Relaxed surfaces of Cu2NiAu5 (P4/mmm)

Miller indices refer to the conventional cell with roughly a = 3.9 Å, c = 8.0 Å. A slab's termination, or an adsorbate's site, needn't be the most stable one. Unless it was free, the lattice is the bulk crystal's, which may come from another functional.

A (112) slab (20 Au, 8 Cu and 4 Ni atoms), relaxed in RPBE:
32
Lattice="5.7283 0 0 0 9.7158 0 0 0 21.3062" pbc="T T F"
Au 1.437 0.795 7.056
Au 4.291 0.795 7.056
Au 1.417 5.857 7.147
Au 4.311 5.857 7.147
Au 2.864 3.284 7.195
Cu 2.864 8.151 7.243
Ni 0 8.168 7.306
Cu 0 3.358 7.353
Cu 0 6.459 9.39
Ni 2.864 6.456 9.394
Au 0 1.588 9.453
Cu 2.864 1.567 9.461
Au 1.432 8.786 9.476
Au 4.296 8.786 9.476
Au 1.433 4.156 9.632
Au 4.295 4.156 9.632
Au 1.431 6.832 11.674
Au 4.297 6.832 11.674
Au 1.432 2.203 11.83
Au 4.296 2.203 11.83
Cu 0 9.421 11.845
Ni 0 4.533 11.912
Cu 2.864 4.529 11.916
Au 2.864 9.4 11.853
Ni 2.864 2.821 14
Cu 2.864 7.63 13.953
Cu 0 2.837 14.063
Au 0 7.704 14.112
Au 1.447 5.131 14.159
Au 4.282 5.131 14.159
Au 1.427 0.477 14.25
Au 4.301 0.477 14.25

A (112) slab with H added as an adsorbate (40 Au, 16 Cu, 1 H and 8 Ni atoms), relaxed in RPBE with the first 32 atoms held:
65
Lattice="5.7283 9.7158 0 -5.7283 9.7158 0 0 0 21.3062" pbc="T T F"
Au -4.291 10.511 5.806
Au -1.437 10.511 5.806
Au 1.437 10.511 5.806
Au 4.291 10.511 5.806
Au -1.417 5.857 5.897
Au 1.417 5.857 5.897
Au -2.864 13 5.945
Au 2.864 13 5.945
Au -1.417 15.573 5.897
Au 1.417 15.573 5.897
Cu -2.864 8.151 5.993
Cu 2.864 8.151 5.993
Cu 0 3.358 6.103
Ni 0 8.168 6.056
Cu 0 13.074 6.103
Ni 0 17.883 6.056
Ni -2.864 6.456 8.144
Cu 0 6.459 8.14
Ni 2.864 6.456 8.144
Cu 0 16.175 8.14
Au 0 1.588 8.203
Au -4.296 8.786 8.226
Au -1.432 8.786 8.226
Au 1.432 8.786 8.226
Au 4.296 8.786 8.226
Cu -2.864 11.283 8.211
Au 0 11.304 8.203
Cu 2.864 11.283 8.211
Au -1.433 4.156 8.382
Au 1.433 4.156 8.382
Au -1.433 13.872 8.382
Au 1.433 13.872 8.382
Au -1.426 6.827 10.433
Au 1.435 6.838 10.427
Au -1.425 16.549 10.429
Au 1.437 16.53 10.424
Au -2.863 9.393 10.613
Cu -0.005 9.429 10.598
Au 2.867 9.406 10.601
Au -4.279 11.901 10.553
Au -1.432 11.932 10.613
Au 1.445 11.913 10.577
Au 4.328 11.926 10.622
Cu 0.011 19.129 10.616
Ni 0.021 4.529 10.668
Cu -2.869 14.243 10.676
Ni 0.001 14.242 10.67
Cu 2.873 14.232 10.676
Cu -2.869 7.631 12.715
Cu 2.885 7.637 12.719
Ni -2.93 12.541 12.8
Ni 2.865 12.532 12.764
Cu 0.027 12.555 12.821
Cu 0.081 2.846 12.858
Au -1.43 5.114 12.909
Au 1.465 5.208 12.923
Au -0.001 7.713 12.877
Au -1.433 14.84 12.905
Au 1.464 14.846 12.926
Au 0.022 17.406 12.875
Au -1.406 10.189 13.003
Au 1.435 10.203 13.013
Au 4.292 10.166 13.002
Au -4.286 10.132 13.062
H -4.144 11.957 13.718

A (112) slab with H added as an adsorbate (40 Au, 16 Cu, 1 H and 8 Ni atoms), relaxed in RPBE with the first 32 atoms held:
65
Lattice="5.7283 9.7158 0 -5.7283 9.7158 0 0 0 21.3062" pbc="T T F"
Au -4.291 10.511 5.806
Au -1.437 10.511 5.806
Au 1.437 10.511 5.806
Au 4.291 10.511 5.806
Au -1.417 5.857 5.897
Au 1.417 5.857 5.897
Au -2.864 13 5.945
Au 2.864 13 5.945
Au -1.417 15.573 5.897
Au 1.417 15.573 5.897
Cu -2.864 8.151 5.993
Cu 2.864 8.151 5.993
Cu 0 3.358 6.103
Ni 0 8.168 6.056
Cu 0 13.074 6.103
Ni 0 17.883 6.056
Ni -2.864 6.456 8.144
Cu 0 6.459 8.14
Ni 2.864 6.456 8.144
Cu 0 16.175 8.14
Au 0 1.588 8.203
Au -4.296 8.786 8.226
Au -1.432 8.786 8.226
Au 1.432 8.786 8.226
Au 4.296 8.786 8.226
Cu -2.864 11.283 8.211
Au 0 11.304 8.203
Cu 2.864 11.283 8.211
Au -1.433 4.156 8.382
Au 1.433 4.156 8.382
Au -1.433 13.872 8.382
Au 1.433 13.872 8.382
Au -1.437 6.824 10.438
Au 1.426 6.83 10.433
Au -1.434 16.539 10.429
Au 1.427 16.544 10.432
Au -2.87 9.401 10.605
Cu -0.008 9.422 10.597
Au 2.853 9.396 10.603
Au -4.321 11.926 10.615
Au -1.444 11.911 10.577
Au 1.43 11.929 10.616
Au 4.286 11.903 10.562
Cu -0.004 19.126 10.609
Ni -0.009 4.534 10.656
Cu -2.866 14.235 10.672
Ni -0.002 14.237 10.666
Cu 2.869 14.241 10.671
Cu -2.869 7.641 12.724
Cu 2.859 7.627 12.715
Ni -2.864 12.538 12.763
Cu -0.028 12.548 12.825
Ni 2.929 12.535 12.788
Cu -0.058 2.832 12.859
Au 1.449 5.131 12.901
Au -0.008 7.712 12.883
Au -1.453 14.846 12.923
Au 1.429 14.837 12.906
Au 0.005 17.402 12.882
Au -1.458 5.222 12.957
Au 4.289 10.139 13.002
Au -4.306 10.189 13.007
Au -1.438 10.201 13.015
Au 1.416 10.186 12.997
H -1.586 3.373 13.685

A (112) slab with H added as an adsorbate (40 Au, 16 Cu, 1 H and 8 Ni atoms), relaxed in RPBE with the first 32 atoms held:
65
Lattice="5.7283 9.7158 0 -5.7283 9.7158 0 0 0 21.3062" pbc="T T F"
Au -4.291 10.511 5.806
Au -1.437 10.511 5.806
Au 1.437 10.511 5.806
Au 4.291 10.511 5.806
Au -1.417 5.857 5.897
Au 1.417 5.857 5.897
Au -2.864 13 5.945
Au 2.864 13 5.945
Au -1.417 15.573 5.897
Au 1.417 15.573 5.897
Cu -2.864 8.151 5.993
Cu 2.864 8.151 5.993
Cu 0 3.358 6.103
Ni 0 8.168 6.056
Cu 0 13.074 6.103
Ni 0 17.883 6.056
Ni -2.864 6.456 8.144
Cu 0 6.459 8.14
Ni 2.864 6.456 8.144
Cu 0 16.175 8.14
Au 0 1.588 8.203
Au -4.296 8.786 8.226
Au -1.432 8.786 8.226
Au 1.432 8.786 8.226
Au 4.296 8.786 8.226
Cu -2.864 11.283 8.211
Au 0 11.304 8.203
Cu 2.864 11.283 8.211
Au -1.433 4.156 8.382
Au 1.433 4.156 8.382
Au -1.433 13.872 8.382
Au 1.433 13.872 8.382
Au -1.429 6.815 10.426
Au 1.431 6.823 10.427
Au -1.431 16.538 10.427
Au 1.429 16.531 10.426
Au -2.864 9.379 10.626
Cu -0.018 9.418 10.623
Au 2.864 9.385 10.604
Au -4.291 11.903 10.587
Au -1.437 11.903 10.587
Au 1.43 11.905 10.584
Au 4.298 11.905 10.584
Cu 0.018 19.134 10.623
Ni 0.009 4.517 10.671
Cu -2.864 14.226 10.681
Ni -0.009 14.233 10.671
Cu 2.864 14.225 10.678
Cu -2.864 7.58 12.7
Cu 2.864 7.612 12.717
Cu -0.014 2.843 12.813
Ni -2.864 12.531 12.807
Ni 2.864 12.529 12.756
Cu 0.014 12.559 12.813
Au -1.447 5.126 12.92
Au 1.446 5.138 12.914
Au -0.009 7.706 12.87
Au 1.447 14.842 12.92
Au -1.446 14.854 12.914
Au 0.009 17.422 12.87
Au 1.44 10.186 13.006
Au 4.288 10.186 13.006
Au -4.342 10.174 13.07
Au -1.386 10.174 13.07
H -2.864 11.216 13.785

A (112) slab with H added as an adsorbate (40 Au, 16 Cu, 1 H and 8 Ni atoms), relaxed in RPBE with the first 32 atoms held:
65
Lattice="5.7283 9.7158 0 -5.7283 9.7158 0 0 0 21.3062" pbc="T T F"
Au -4.291 10.511 5.806
Au -1.437 10.511 5.806
Au 1.437 10.511 5.806
Au 4.291 10.511 5.806
Au -1.417 5.857 5.897
Au 1.417 5.857 5.897
Au -2.864 13 5.945
Au 2.864 13 5.945
Au -1.417 15.573 5.897
Au 1.417 15.573 5.897
Cu -2.864 8.151 5.993
Cu 2.864 8.151 5.993
Cu 0 3.358 6.103
Ni 0 8.168 6.056
Cu 0 13.074 6.103
Ni 0 17.883 6.056
Ni -2.864 6.456 8.144
Cu 0 6.459 8.14
Ni 2.864 6.456 8.144
Cu 0 16.175 8.14
Au 0 1.588 8.203
Au -4.296 8.786 8.226
Au -1.432 8.786 8.226
Au 1.432 8.786 8.226
Au 4.296 8.786 8.226
Cu -2.864 11.283 8.211
Au 0 11.304 8.203
Cu 2.864 11.283 8.211
Au -1.433 4.156 8.382
Au 1.433 4.156 8.382
Au -1.433 13.872 8.382
Au 1.433 13.872 8.382
Au -1.437 16.53 10.423
Au 1.437 16.53 10.423
Au -1.408 6.854 10.47
Au 1.408 6.854 10.47
Au -2.861 9.383 10.617
Cu 0 9.382 10.596
Au 2.861 9.383 10.617
Au -4.298 11.907 10.585
Au -1.432 11.905 10.581
Au 1.432 11.905 10.581
Au 4.298 11.907 10.585
Cu 0 19.119 10.603
Ni 0 4.531 10.668
Cu -2.876 14.241 10.67
Ni 0 14.233 10.662
Cu 2.876 14.241 10.67
Cu -2.907 7.599 12.718
Cu 2.907 7.599 12.718
Cu 0 2.797 12.828
Ni -2.856 12.505 12.753
Cu 0 12.536 12.821
Ni 2.856 12.505 12.753
Au -1.453 5.071 12.924
Au 1.453 5.071 12.924
Au -1.444 14.823 12.916
Au 1.444 14.823 12.916
Au 0 17.392 12.875
Au 0 7.644 12.961
Au -4.302 10.168 13.01
Au -1.432 10.194 13.009
Au 1.432 10.194 13.009
Au 4.302 10.168 13.01
H 0 7.933 14.54

A (112) slab with S added as an adsorbate (40 Au, 16 Cu, 8 Ni and 1 S atoms), relaxed in RPBE with the first 32 atoms held:
65
Lattice="5.7283 9.7158 0 -5.7283 9.7158 0 0 0 21.3062" pbc="T T F"
Au -4.291 10.511 5.806
Au -1.437 10.511 5.806
Au 1.437 10.511 5.806
Au 4.291 10.511 5.806
Au -1.417 5.857 5.897
Au 1.417 5.857 5.897
Au -2.864 13 5.945
Au 2.864 13 5.945
Au -1.417 15.573 5.897
Au 1.417 15.573 5.897
Cu -2.864 8.151 5.993
Cu 2.864 8.151 5.993
Cu 0 3.358 6.103
Ni 0 8.168 6.056
Cu 0 13.074 6.103
Ni 0 17.883 6.056
Ni -2.864 6.456 8.144
Cu 0 6.459 8.14
Ni 2.864 6.456 8.144
Cu 0 16.175 8.14
Au 0 1.588 8.203
Au -4.296 8.786 8.226
Au -1.432 8.786 8.226
Au 1.432 8.786 8.226
Au 4.296 8.786 8.226
Cu -2.864 11.283 8.211
Au 0 11.304 8.203
Cu 2.864 11.283 8.211
Au -1.433 4.156 8.382
Au 1.433 4.156 8.382
Au -1.433 13.872 8.382
Au 1.433 13.872 8.382
Au -1.431 6.842 10.423
Au 1.432 6.847 10.424
Au 1.428 16.567 10.423
Au -1.44 16.547 10.457
Au -2.862 9.433 10.589
Au 2.868 9.429 10.58
Cu -0.008 9.454 10.603
Au 1.408 11.946 10.623
Au 4.287 11.927 10.567
Au -4.296 11.953 10.601
Au -1.433 11.957 10.626
Cu 0 19.169 10.578
Ni -0.003 4.54 10.655
Cu -2.857 14.256 10.688
Ni -0.006 14.269 10.663
Cu 2.866 14.256 10.662
Cu -2.851 7.678 12.711
Cu 2.852 7.69 12.714
Cu -0.024 2.859 12.816
Ni -2.956 12.526 12.82
Ni 2.898 12.562 12.754
Au -1.444 5.157 12.92
Au 1.402 5.185 12.885
Au 0 7.711 12.877
Cu 0.136 12.553 12.927
Au 1.49 14.918 12.88
Au 0.007 17.472 12.865
Au -1.432 10.141 12.993
Au -4.325 10.183 12.985
Au 1.464 10.161 13.001
Au 4.298 10.229 13.014
Au -1.442 15.022 12.961
S -1.554 12.981 14.355

A (112) slab with S added as an adsorbate (40 Au, 16 Cu, 8 Ni and 1 S atoms), relaxed in RPBE with the first 32 atoms held:
65
Lattice="5.7283 9.7158 0 -5.7283 9.7158 0 0 0 21.3062" pbc="T T F"
Au -4.291 10.511 5.806
Au -1.437 10.511 5.806
Au 1.437 10.511 5.806
Au 4.291 10.511 5.806
Au -1.417 5.857 5.897
Au 1.417 5.857 5.897
Au -2.864 13 5.945
Au 2.864 13 5.945
Au -1.417 15.573 5.897
Au 1.417 15.573 5.897
Cu -2.864 8.151 5.993
Cu 2.864 8.151 5.993
Cu 0 3.358 6.103
Ni 0 8.168 6.056
Cu 0 13.074 6.103
Ni 0 17.883 6.056
Ni -2.864 6.456 8.144
Cu 0 6.459 8.14
Ni 2.864 6.456 8.144
Cu 0 16.175 8.14
Au 0 1.588 8.203
Au -4.296 8.786 8.226
Au -1.432 8.786 8.226
Au 1.432 8.786 8.226
Au 4.296 8.786 8.226
Cu -2.864 11.283 8.211
Au 0 11.304 8.203
Cu 2.864 11.283 8.211
Au -1.433 4.156 8.382
Au 1.433 4.156 8.382
Au -1.433 13.872 8.382
Au 1.433 13.872 8.382
Au -1.429 6.823 10.418
Au 1.437 6.818 10.408
Au -1.437 16.533 10.408
Au 1.429 16.539 10.418
Au 2.864 9.387 10.58
Au -4.282 11.908 10.625
Au -1.446 11.908 10.625
Au 1.428 11.905 10.573
Au 4.301 11.905 10.573
Ni 0.011 4.522 10.663
Au -2.864 9.393 10.653
Cu -0.042 9.432 10.653
Cu -2.864 14.223 10.682
Ni -0.011 14.237 10.663
Cu 2.864 14.229 10.674
Cu 0.042 19.147 10.653
Cu -2.864 7.554 12.678
Cu 2.864 7.624 12.716
Ni 2.864 12.546 12.748
Cu -0.055 2.865 12.793
Cu 0.055 12.581 12.793
Au -1.452 5.14 12.917
Au 1.433 5.182 12.905
Au 0.03 7.682 12.853
Ni -2.864 12.633 12.851
Au -1.433 14.898 12.905
Au 1.452 14.856 12.917
Au -0.03 17.398 12.853
Au 1.474 10.18 12.988
Au 4.255 10.18 12.988
Au -4.416 10.108 13.103
Au -1.312 10.108 13.103
S -2.864 11.323 14.523
